Relaxed structures: P213 RhSi(111) on R3m MoS2(0001)

1 cell of RhSi(111) on 4 of MoS2(0001), with [1-10] along [1-210]; the film is strained by −3.9% and −3.9% in the plane and +4.1% along its normal. The learned potential PET-MAD placed the film on the substrate, for up to three pairs of terminations. DFT then relaxed up to 6 Å on each side of the interface, with the rest of the substrate held and the rest of the film rigid, and the same atoms of each slab alone.

The interface (16 Mo, 20 Rh, 32 S and 20 Si atoms), relaxed in r2SCAN+rVV10:
88
Lattice="6.3551 0 0 -3.1776 5.5037 0 0 0 50.4" pbc="T T F"
S 1.587 0.926 6.81
S 4.764 0.926 6.81
S -0.002 3.678 6.81
S 3.175 3.678 6.81
Mo -0.002 0.008 8.364
Mo 3.175 0.008 8.364
Mo -1.591 2.76 8.364
Mo 1.586 2.76 8.364
S 1.587 0.927 9.918
S 4.764 0.927 9.918
S -0.002 3.679 9.918
S 3.176 3.679 9.918
S 0 0 12.953
S 3.178 0 12.953
S -1.589 2.752 12.953
S 1.589 2.752 12.953
Mo 0 1.835 14.507
Mo 3.178 1.835 14.507
Mo -1.589 4.586 14.507
Mo 1.589 4.586 14.507
S 0 0 16.063
S 3.178 0 16.063
S -1.589 2.752 16.063
S 1.589 2.752 16.063
S 0 1.835 19.156
S 3.178 1.835 19.156
S -1.589 4.586 19.156
S 1.589 4.586 19.156
Mo 1.589 0.917 20.71
Mo 4.766 0.917 20.71
Mo 0 3.669 20.71
Mo 3.178 3.669 20.71
S 0 1.835 22.265
S 3.178 1.835 22.265
S -1.589 4.586 22.265
S 1.589 4.586 22.265
S 1.576 0.889 25.285
S 4.761 0.938 25.287
S 0.032 3.658 25.288
S 3.181 3.662 25.28
Mo 1.609 2.714 26.84
Mo -1.568 2.773 26.84
Mo 0.003 5.499 26.825
Mo 3.151 5.499 26.839
S 1.578 0.829 28.416
S 4.708 0.965 28.414
S 0.082 3.69 28.413
S 3.182 3.663 28.365
Rh 1.563 0.152 30.717
Rh 4.137 1.318 30.717
Rh 0.683 4.01 30.716
Si 2.161 2.385 31.469
Si -1.55 3.41 31.47
Si 2.595 5.186 31.469
Rh 0.01 1.825 32.411
Si 0.01 5.497 32.531
Rh 3.801 2.196 33.424
Rh 1.609 3.863 33.422
Rh -2.205 4.927 33.422
Si 5.369 0.582 34.319
Si 1.585 1.586 34.319
Si -0.57 3.31 34.317
Rh 0.01 5.495 35.145
Si 3.187 3.662 35.329
Rh 0.626 0.344 36.235
Rh 4.772 2.034 36.235
Rh 0.985 3.101 36.232
Si 2.6 1.468 37.128
Si -0.974 4.25 37.132
Si 1.58 5.266 37.128
Rh 3.186 3.662 37.955
Si 0.01 1.827 38.145
Rh 1.606 0.178 39.029
Rh 4.137 1.267 39.026
Rh 0.637 4.035 39.025
Si 2.211 2.417 39.926
Si -1.597 3.437 39.926
Si 2.597 5.132 39.928
Rh 0.011 1.827 40.622
Si 0.01 5.499 40.923
Rh 3.912 2.273 41.848
Rh 1.621 3.731 41.844
Rh -2.325 4.985 41.849
Si 5.4 0.678 42.863
Si 1.496 1.565 42.858
Si -0.501 3.241 42.861
Rh 0.014 5.495 43.222
Si 3.181 3.667 43.718

The strained slab of P213 RhSi(111) alone (20 Rh and 20 Si atoms), relaxed in r2SCAN+rVV10:
40
Lattice="6.3551 0 0 -3.1776 5.5037 0 0 0 26.88" pbc="T T F"
Rh 0.71 4.067 6.948
Rh 1.609 0.093 6.95
Rh 4.074 1.302 6.951
Si 2.153 2.4 7.592
Si -1.558 3.385 7.595
Si 2.622 5.18 7.595
Rh 0.013 1.82 8.537
Si 0.014 5.49 8.716
Rh 3.822 2.2 9.642
Rh 1.614 3.839 9.639
Rh -2.216 4.929 9.639
Si 5.373 0.579 10.493
Si 1.588 1.58 10.491
Si -0.564 3.305 10.493
Rh 0.014 5.492 11.332
Si 3.19 3.656 11.522
Rh 0.629 0.338 12.421
Rh 4.776 2.028 12.422
Rh 0.988 3.096 12.419
Si 2.603 1.462 13.315
Si -0.971 4.245 13.318
Si 1.583 5.26 13.315
Rh 3.189 3.656 14.142
Si 0.013 1.821 14.331
Rh 1.609 0.172 15.216
Rh 4.14 1.262 15.213
Rh 0.641 4.03 15.212
Si 2.214 2.412 16.113
Si -1.594 3.432 16.113
Si 2.6 5.126 16.115
Rh 0.014 1.821 16.809
Si 0.013 5.494 17.11
Rh 3.915 2.268 18.034
Rh 1.624 3.725 18.031
Rh -2.322 4.979 18.036
Si 5.403 0.673 19.049
Si 1.499 1.56 19.045
Si -0.498 3.236 19.048
Rh 0.017 5.49 19.409
Si 3.185 3.662 19.905

The interface (16 Mo, 20 Rh, 32 S and 20 Si atoms), relaxed in r2SCAN+rVV10:
88
Lattice="6.3551 0 0 -3.1776 5.5037 0 0 0 50.4" pbc="T T F"
S 1.587 0.926 6.841
S 4.764 0.926 6.841
S -0.002 3.678 6.841
S 3.175 3.678 6.841
Mo -0.002 0.008 8.396
Mo 3.175 0.008 8.396
Mo -1.591 2.76 8.396
Mo 1.586 2.76 8.396
S 1.587 0.927 9.95
S 4.764 0.927 9.95
S -0.002 3.679 9.95
S 3.176 3.679 9.95
S 0 0 12.984
S 3.178 0 12.984
S -1.589 2.752 12.984
S 1.589 2.752 12.984
Mo 0 1.835 14.539
Mo 3.178 1.835 14.539
Mo -1.589 4.586 14.539
Mo 1.589 4.586 14.539
S 0 0 16.094
S 3.178 0 16.094
S -1.589 2.752 16.094
S 1.589 2.752 16.094
S 0 1.835 19.187
S 3.178 1.835 19.187
S -1.589 4.586 19.187
S 1.589 4.586 19.187
Mo 1.589 0.917 20.741
Mo 4.766 0.917 20.741
Mo 0 3.669 20.741
Mo 3.178 3.669 20.741
S 0 1.835 22.297
S 3.178 1.835 22.297
S -1.589 4.586 22.297
S 1.589 4.586 22.297
S 1.557 0.913 25.303
S 4.768 0.904 25.341
S 3.19 3.62 25.297
S 0.028 3.683 25.301
Mo 1.595 2.742 26.877
Mo -1.554 2.812 26.862
Mo 3.224 5.42 26.862
Mo -0.075 5.484 26.865
S 4.771 0.905 28.243
S 1.492 0.941 28.499
S 3.198 3.551 28.502
S 0.086 3.724 28.502
Si 4.769 0.902 30.378
Rh 0.715 1.335 30.847
Rh 3.244 2.674 30.85
Rh 0.822 4.198 30.852
Si 2.627 0.359 31.778
Si -0.98 3.027 31.777
Si 3.137 4.817 31.777
Si 1.596 2.733 32.73
Rh 4.774 0.898 32.791
Rh 1.011 0.557 33.687
Rh 3.773 3.313 33.689
Rh 0.006 4.328 33.689
Si 3.182 1.124 34.64
Si -0.59 2.163 34.64
Si 2.197 4.91 34.641
Rh 1.597 2.733 35.429
Si -1.582 4.568 35.616
Rh 0.011 0.691 36.528
Rh 4.157 2.38 36.525
Rh 0.621 5.127 36.528
Si 2.183 1.259 37.425
Si 0.024 2.962 37.421
Si 2.58 3.979 37.422
Rh -1.582 4.567 38.248
Si 4.772 0.899 38.429
Rh 0.646 1.462 39.318
Rh 3.169 2.546 39.315
Rh 0.969 4.188 39.316
Si 2.573 0.305 40.233
Si -1 3.103 40.232
Si 3.211 4.796 40.234
Rh 4.773 0.899 40.903
Si 1.591 2.734 41.243
Rh 0.899 0.505 42.111
Rh 3.869 3.248 42.105
Rh 0.01 4.453 42.107
Si 3.173 1.123 43.033
Si -0.594 2.175 43.029
Si 2.202 4.912 43.033
Rh 1.593 2.735 43.618

The strained slab of P213 RhSi(111) alone (20 Rh and 20 Si atoms), relaxed in r2SCAN+rVV10:
40
Lattice="6.3551 0 0 -3.1776 5.5037 0 0 0 26.88" pbc="T T F"
Si 4.77 0.888 6.683
Rh 0.647 1.429 7.502
Rh 3.195 2.562 7.506
Rh 0.935 4.201 7.513
Si 2.593 0.307 8.233
Si -1.01 3.073 8.234
Si 3.196 4.812 8.225
Rh 4.772 0.894 9.196
Si 1.594 2.726 9.354
Rh 0.979 0.529 10.241
Rh 3.803 3.295 10.242
Rh -0.003 4.36 10.243
Si 3.197 1.125 11.14
Si -0.595 2.142 11.139
Si 2.18 4.917 11.14
Rh 1.593 2.727 11.959
Si -1.584 4.562 12.153
Rh 0.008 0.685 13.054
Rh 4.155 2.375 13.052
Rh 0.619 5.121 13.054
Si 0.022 2.957 13.947
Si 2.578 3.973 13.948
Si 2.181 1.253 13.951
Rh -1.584 4.562 14.774
Si 4.769 0.893 14.955
Rh 0.644 1.456 15.844
Rh 3.167 2.541 15.841
Rh 0.967 4.183 15.842
Si 2.571 0.299 16.759
Si -1.002 3.097 16.759
Si 3.209 4.79 16.76
Rh 4.771 0.893 17.429
Si 1.589 2.728 17.769
Rh 0.897 0.5 18.637
Rh 3.867 3.242 18.631
Rh 0.008 4.447 18.633
Si 3.171 1.117 19.559
Si -0.597 2.169 19.555
Si 2.2 4.906 19.559
Rh 1.591 2.73 20.145

The interface (16 Mo, 20 Rh, 32 S and 20 Si atoms), relaxed in r2SCAN+rVV10:
88
Lattice="6.3551 0 0 -3.1776 5.5037 0 0 0 50.4" pbc="T T F"
S 1.587 0.926 7.087
S 4.764 0.926 7.087
S -0.002 3.678 7.087
S 3.175 3.678 7.087
Mo -0.002 0.008 8.641
Mo 3.175 0.008 8.641
Mo -1.591 2.76 8.641
Mo 1.586 2.76 8.641
S 1.587 0.927 10.195
S 4.764 0.927 10.195
S -0.002 3.679 10.195
S 3.176 3.679 10.195
S 0 0 13.23
S 3.178 0 13.23
S -1.589 2.752 13.23
S 1.589 2.752 13.23
Mo 0 1.835 14.784
Mo 3.178 1.835 14.784
Mo -1.589 4.586 14.784
Mo 1.589 4.586 14.784
S 0 0 16.339
S 3.178 0 16.339
S -1.589 2.752 16.339
S 1.589 2.752 16.339
S 0 1.835 19.433
S 3.178 1.835 19.433
S -1.589 4.586 19.433
S 1.589 4.586 19.433
Mo 1.589 0.917 20.987
Mo 4.766 0.917 20.987
Mo 0 3.669 20.987
Mo 3.178 3.669 20.987
S 0 1.835 22.542
S 3.178 1.835 22.542
S -1.589 4.586 22.542
S 1.589 4.586 22.542
S 4.794 0.939 25.609
S 1.636 0.966 25.615
S 0.037 3.659 25.617
S 3.171 3.696 25.616
Mo 0.081 0.023 27.152
Mo -1.592 2.818 27.153
Mo 1.616 2.773 27.196
Mo 0.001 5.482 27.152
S 4.794 0.939 28.579
S 1.673 0.858 28.825
S -0.069 3.683 28.821
S 3.247 3.78 28.824
Rh 1.618 2.775 30.132
Si 4.795 0.942 30.784
Rh 2.543 0.438 31.329
Rh -0.87 3.143 31.333
Rh 3.18 4.747 31.33
Si 0.616 1.514 32.194
Si 3.217 2.539 32.193
Si 1.026 4.284 32.197
Rh 4.803 0.947 33.204
Si -1.555 4.614 33.215
Rh 2.213 1.296 34.136
Rh 0.042 3.014 34.138
Rh 2.616 4.036 34.139
Si 0.029 0.718 35.072
Si 4.208 2.432 35.072
Si 0.634 5.196 35.072
Rh -1.554 4.617 35.88
Si 1.625 2.782 36.066
Rh 3.21 1.154 36.968
Rh -0.578 2.222 36.966
Rh 2.241 4.968 36.968
Si 1.037 0.589 37.861
Si 3.818 3.371 37.865
Si 0.017 4.387 37.862
Rh 1.625 2.782 38.654
Si 4.801 0.949 38.86
Rh 2.567 0.393 39.764
Rh -0.917 3.159 39.762
Rh 3.219 4.794 39.766
Si 0.646 1.54 40.653
Si 3.192 2.555 40.65
Si 1.039 4.253 40.65
Rh 4.803 0.948 41.356
Si -1.553 4.622 41.761
Rh 2.284 1.278 42.562
Rh -0.008 2.972 42.558
Rh 2.603 4.107 42.564
Si 0.122 0.701 43.309
Si 4.185 2.528 43.316
Si 0.571 5.128 43.313

The strained slab of P213 RhSi(111) alone (20 Rh and 20 Si atoms), relaxed in r2SCAN+rVV10:
40
Lattice="6.3551 0 0 -3.1776 5.5037 0 0 0 25.92" pbc="T T F"
Rh 1.655 2.808 6.512
Si 4.832 0.98 6.591
Rh 2.697 0.379 7.407
Rh -0.97 3.123 7.413
Rh 3.238 4.928 7.406
Si 0.678 1.56 8.219
Si 3.224 2.588 8.219
Si 1.063 4.281 8.218
Rh 4.832 0.977 9.152
Si -1.522 4.647 9.281
Rh 2.271 1.347 10.17
Rh 0.079 3.009 10.171
Rh 2.617 4.079 10.17
Si 0.047 0.741 11.088
Si 4.25 2.453 11.088
Si 0.667 5.237 11.089
Rh -1.523 4.644 11.893
Si 1.656 2.81 12.096
Rh 3.241 1.183 12.998
Rh -0.547 2.25 12.995
Rh 2.272 4.997 12.998
Si 1.068 0.617 13.891
Si 3.849 3.399 13.895
Si 0.049 4.415 13.892
Rh 1.656 2.811 14.683
Si 4.832 0.977 14.889
Rh 2.598 0.421 15.793
Rh -0.886 3.187 15.792
Rh 3.25 4.822 15.796
Si 0.677 1.568 16.682
Si 3.223 2.583 16.68
Si 1.07 4.282 16.68
Rh 4.834 0.976 17.385
Si -1.522 4.65 17.791
Rh 2.316 1.306 18.592
Rh 0.023 3 18.588
Rh 2.634 4.135 18.594
Si 0.153 0.73 19.339
Si 4.216 2.556 19.345
Si 0.602 5.156 19.343
